Relaxed structures: Cs2InCl5

In Cs2InCl5, one Cl atom in 20 (6-fold site) was replaced by Se, Br or Te. All runs used one cell of 32 atoms, in which the atoms and the lattice relaxed.

Cs2InCl5 (P4/mmm), relaxed in r2SCAN:
{"group": "P4/mmm", "cell": {"a": 7.46, "c": 5.192}, "sites": [["Cl", "1b", 0, 0, 0.5], ["Cl", "4j", 0.2363, 0.2363, 0], ["Cs", "2e", 0, 0.5, 0.5], ["In", "1a", 0, 0, 0]]}

Cs2InCl5 (P4/mmm), relaxed in r2SCAN+D3(BJ):
{"group": "P4/mmm", "cell": {"a": 7.353, "c": 5.173}, "sites": [["Cl", "1b", 0, 0, 0.5], ["Cl", "4j", 0.2395, 0.2395, 0], ["Cs", "2e", 0, 0.5, 0.5], ["In", "1a", 0, 0, 0]]}

Se substituting for Cl (6-fold site) in Cs2InCl5 (P4/mmm), 1 in 20, spin-polarized, relaxed in r2SCAN:
{"group": "I4/mmm", "cell": {"a": 10.601, "c": 20.892}, "sites": [["Cl", "2b", 0, 0, 0.5], ["Cl", "4e", 0, 0, 0.2514], ["Cl", "16n", 0, 0.2351, 0.3757], ["Cl", "16n", 0, 0.2371, 0.1279], ["Cs", "8f", 0.25, 0.25, 0.25], ["Cs", "8h", 0.2466, 0.2466, 0.5], ["In", "4e", 0, 0, 0.1277], ["In", "4e", 0, 0, 0.3755], ["Se", "2a", 0, 0, 0]]}

Se substituting for Cl (6-fold site) in Cs2InCl5 (P4/mmm), 1 in 20, spin-polarized, relaxed in PBEsol:
{"group": "I4/mmm", "cell": {"a": 10.443, "c": 20.719}, "sites": [["Cl", "2b", 0, 0, 0.5], ["Cl", "4e", 0, 0, 0.2513], ["Cl", "16n", 0, 0.2379, 0.3757], ["Cl", "16n", 0, 0.2398, 0.1278], ["Cs", "8f", 0.25, 0.25, 0.25], ["Cs", "8h", 0.2468, 0.2468, 0.5], ["In", "4e", 0, 0, 0.1276], ["In", "4e", 0, 0, 0.3755], ["Se", "2a", 0, 0, 0]]}

Se substituting for Cl (6-fold site) in Cs2InCl5 (P4/mmm), 1 in 20, spin-polarized, relaxed in r2SCAN+D3(BJ):
{"group": "I4/mmm", "cell": {"a": 10.445, "c": 20.814}, "sites": [["Cl", "2b", 0, 0, 0.5], ["Cl", "4e", 0, 0, 0.2512], ["Cl", "16n", 0, 0.2384, 0.3755], ["Cl", "16n", 0, 0.2404, 0.1277], ["Cs", "8f", 0.25, 0.25, 0.25], ["Cs", "8h", 0.2471, 0.2471, 0.5], ["In", "4e", 0, 0, 0.1276], ["In", "4e", 0, 0, 0.3754], ["Se", "2a", 0, 0, 0]]}

Br substituting for Cl (6-fold site) in Cs2InCl5 (P4/mmm), 1 in 20, relaxed in r2SCAN:
{"group": "I4/mmm", "cell": {"a": 10.564, "c": 21.009}, "sites": [["Br", "2a", 0, 0, 0], ["Cl", "2b", 0, 0, 0.5], ["Cl", "4e", 0, 0, 0.2526], ["Cl", "16n", 0, 0.236, 0.3762], ["Cl", "16n", 0, 0.2363, 0.1286], ["Cs", "8f", 0.25, 0.25, 0.25], ["Cs", "8h", 0.2487, 0.2487, 0.5], ["In", "4e", 0, 0, 0.1298], ["In", "4e", 0, 0, 0.3763]]}

Br substituting for Cl (6-fold site) in Cs2InCl5 (P4/mmm), 1 in 20, relaxed in PBEsol:
{"group": "I4/mmm", "cell": {"a": 10.409, "c": 20.841}, "sites": [["Br", "2a", 0, 0, 0], ["Cl", "2b", 0, 0, 0.5], ["Cl", "4e", 0, 0, 0.2527], ["Cl", "16n", 0, 0.2386, 0.3763], ["Cl", "16n", 0, 0.2389, 0.1286], ["Cs", "8f", 0.25, 0.25, 0.25], ["Cs", "8h", 0.2486, 0.2486, 0.5], ["In", "4e", 0, 0, 0.1298], ["In", "4e", 0, 0, 0.3764]]}

Br substituting for Cl (6-fold site) in Cs2InCl5 (P4/mmm), 1 in 20, relaxed in r2SCAN+D3(BJ):
{"group": "I4/mmm", "cell": {"a": 10.409, "c": 20.923}, "sites": [["Br", "2a", 0, 0, 0], ["Cl", "2b", 0, 0, 0.5], ["Cl", "4e", 0, 0, 0.2526], ["Cl", "16n", 0, 0.2392, 0.3762], ["Cl", "16n", 0, 0.2395, 0.1285], ["Cs", "8f", 0.25, 0.25, 0.25], ["Cs", "8h", 0.2485, 0.2485, 0.5], ["In", "4e", 0, 0, 0.1297], ["In", "4e", 0, 0, 0.3763]]}

Te substituting for Cl (6-fold site) in Cs2InCl5 (P4/mmm), 1 in 20, spin-polarized, relaxed in r2SCAN:
32
Lattice="-7.8206 7.7536 -0.3961 -7.5885 -7.5181 -0.0621 8.024 -0.3525 10.6954" pbc="T T T"
Cl -6.186 5.989 -0.288
In -7.78 0.163 -0.221
Cl -9.529 1.946 -0.127
Cl -5.811 -5.709 0.037
Cl -6.004 1.911 -0.005
Cs -4.165 -0.034 2.166
Cs -11.583 0.08 2.184
Cl -7.919 -0.128 2.392
Cs -7.656 -3.79 2.488
Te -0.506 -0.492 2.631
Cs -7.76 3.566 2.573
Cl -5.763 1.722 4.739
Cl -5.738 -1.815 4.801
In -7.499 -0.056 5.009
Cl 1.984 1.646 5.123
Cl -9.227 -1.816 5.247
Cl -1.577 1.545 5.218
Cl -9.258 1.711 5.158
Cl 2.126 -1.921 5.335
In 0.296 -0.201 5.357
Cl -1.378 -2.019 5.859
Cl -6.965 0.078 7.557
Cs 0.293 3.757 7.686
Cs 4.048 -0.1 7.93
Cs -3.447 -0.044 7.858
Cl 0.466 0.211 7.915
Cs 0.507 -4.042 7.961
Cl -1.692 5.839 9.694
Cl -1.514 -1.926 10.263
Cl -1.362 -5.918 10.433
Cl 2 -1.974 10.405
In 0.359 -7.749 10.503

Te substituting for Cl (6-fold site) in Cs2InCl5 (P4/mmm), 1 in 20, spin-polarized, relaxed in PBEsol:
32
Lattice="-7.865 7.7183 -0.6279 -7.6005 -7.4538 -0.1233 8.2575 -0.4848 10.6217" pbc="T T T"
In -7.836 0.205 -0.381
Cl -9.58 1.981 -0.251
Cl -6.062 1.925 -0.076
Cl -5.799 -5.649 0.074
Cs -11.682 0.025 1.743
Cs -4.22 -0.075 1.893
Cl -8.062 -0.214 2.195
Cs -7.687 -3.826 2.39
Cs -7.827 3.522 2.429
Te -0.688 -0.538 2.648
Cl -5.736 1.681 4.39
Cl -5.68 -1.861 4.451
Cl -5.524 5.746 4.594
Cl -5.545 -5.851 4.726
In -7.423 -0.109 4.769
Cl -1.475 1.419 5.029
Cl -9.163 1.652 5.016
In 0.489 -0.311 5.212
Cl -1.506 5.568 5.242
Cl -1.142 -2.112 5.864
Cl -6.693 0.009 7.266
Cs 0.526 3.745 7.425
Cs -3.224 -0.086 7.682
Cl 0.714 0.297 7.715
Cs 0.704 -4.175 7.857
Cs 4.235 -0.246 7.902
Cl -1.495 5.702 9.42
Cl -1.326 -1.994 9.91
Cl 2.169 -2.066 10.13
Cl 2.047 5.481 10.089
Cl -1.11 -5.975 10.289
In 0.603 -7.808 10.451
